Relaxed structures: Ba0.5Ca0.5ZrO3/PbZrO3 on PbZrO3(001)

Each layer is strained to the substrate's lattice, and an alloy is one ordered cell. In a superlattice, the layers' middles were held while the interfaces relaxed.

Bulk Ba0.5Ca0.5ZrO3, strained in its (001) plane, started from a⁻a⁻c⁻ tilts (Ba0.5Ca0.5ZrO3), relaxed in r2SCAN:
{"group": "Pmma", "cell": {"a": 8.207, "b": 5.846, "c": 5.846}, "sites": [["Ba", "2e", 0.25, 0, 0.4954], ["Ca", "2f", 0.25, 0.5, 0.0157], ["O", "2e", 0.25, 0, 0.9359], ["O", "2f", 0.25, 0.5, 0.5964], ["O", "8l", 0.0443, 0.2566, 0.2444], ["Zr", "2a", 0, 0, 0], ["Zr", "2d", 0, 0.5, 0.5]]}
